Relaxed structures: AgCu2BiF8

In AgCu2BiF8, one Cu atom in 4 was replaced by Cr or Fe. All runs used one cell of 24 atoms, in which the atoms and the lattice relaxed.

AgCu2BiF8 (I422), spin-polarized, relaxed in r2SCAN+rVV10:
{"group": "I422", "cell": {"a": 5.504, "c": 10.455}, "sites": [["Ag", "2a", 0, 0, 0], ["Bi", "2b", 0, 0, 0.5], ["Cu", "4d", 0, 0.5, 0.25], ["F", "16k", 0.1649, 0.3144, 0.6252]]}

Cr substituting for Cu in AgCu2BiF8 (I422), 1 in 4, spin-polarized, relaxed in r2SCAN:
{"group": "C222", "cell": {"a": 7.821, "b": 10.546, "c": 7.893}, "sites": [["Ag", "4k", 0.25, 0.25, 0.7503], ["Bi", "4k", 0.25, 0.25, 0.2548], ["Cr", "2a", 0, 0, 0], ["Cu", "2b", 0, 0.5, 0], ["Cu", "2c", 0, 0.5, 0.5], ["Cu", "2d", 0, 0, 0.5], ["F", "8l", 0.0094, 0.127, 0.1786], ["F", "8l", 0.0112, 0.3753, 0.3272], ["F", "8l", 0.175, 0.1252, 0.4884], ["F", "8l", 0.177, 0.376, 0.0147]]}

Cr substituting for Cu in AgCu2BiF8 (I422), 1 in 4, spin-polarized, relaxed in PBEsol:
{"group": "C222", "cell": {"a": 7.761, "b": 10.543, "c": 7.888}, "sites": [["Ag", "4k", 0.25, 0.25, 0.7491], ["Bi", "4k", 0.25, 0.25, 0.2556], ["Cr", "2a", 0, 0, 0], ["Cu", "2b", 0, 0.5, 0], ["Cu", "2c", 0, 0.5, 0.5], ["Cu", "2d", 0, 0, 0.5], ["F", "8l", 0.0064, 0.1244, 0.176], ["F", "8l", 0.0098, 0.3734, 0.3252], ["F", "8l", 0.1758, 0.1269, 0.487], ["F", "8l", 0.1836, 0.3778, 0.0132]]}

Cr substituting for Cu in AgCu2BiF8 (I422), 1 in 4, spin-polarized, relaxed in r2SCAN+rVV10:
{"group": "C222", "cell": {"a": 7.76, "b": 10.529, "c": 7.83}, "sites": [["Ag", "4k", 0.25, 0.25, 0.7501], ["Bi", "4k", 0.25, 0.25, 0.2548], ["Cr", "2a", 0, 0, 0], ["Cu", "2b", 0, 0.5, 0], ["Cu", "2c", 0, 0.5, 0.5], ["Cu", "2d", 0, 0, 0.5], ["F", "8l", 0.0085, 0.1265, 0.18], ["F", "8l", 0.01, 0.3754, 0.3255], ["F", "8l", 0.1764, 0.1249, 0.4896], ["F", "8l", 0.1787, 0.3764, 0.0135]]}

Fe substituting for Cu in AgCu2BiF8 (I422), 1 in 4, spin-polarized, relaxed in r2SCAN:
{"group": "C222", "cell": {"a": 7.757, "b": 10.561, "c": 7.92}, "sites": [["Ag", "4k", 0.25, 0.25, 0.7508], ["Bi", "4k", 0.25, 0.25, 0.256], ["Cu", "2b", 0, 0.5, 0], ["Cu", "2c", 0, 0.5, 0.5], ["Cu", "2d", 0, 0, 0.5], ["F", "8l", 0.0096, 0.1248, 0.1816], ["F", "8l", 0.0108, 0.3752, 0.3263], ["F", "8l", 0.1761, 0.1254, 0.4888], ["F", "8l", 0.1833, 0.3785, 0.0148], ["Fe", "2a", 0, 0, 0]]}

Fe substituting for Cu in AgCu2BiF8 (I422), 1 in 4, spin-polarized, relaxed in r2SCAN+rVV10:
{"group": "C222", "cell": {"a": 7.679, "b": 10.593, "c": 7.839}, "sites": [["Ag", "4k", 0.25, 0.25, 0.75], ["Bi", "4k", 0.25, 0.25, 0.2555], ["Cu", "2b", 0, 0.5, 0], ["Cu", "2c", 0, 0.5, 0.5], ["Cu", "2d", 0, 0, 0.5], ["F", "8l", 0.0075, 0.1274, 0.1794], ["F", "8l", 0.0096, 0.3761, 0.3244], ["F", "8l", 0.1775, 0.1249, 0.4891], ["F", "8l", 0.1852, 0.3793, 0.0135], ["Fe", "2a", 0, 0, 0]]}
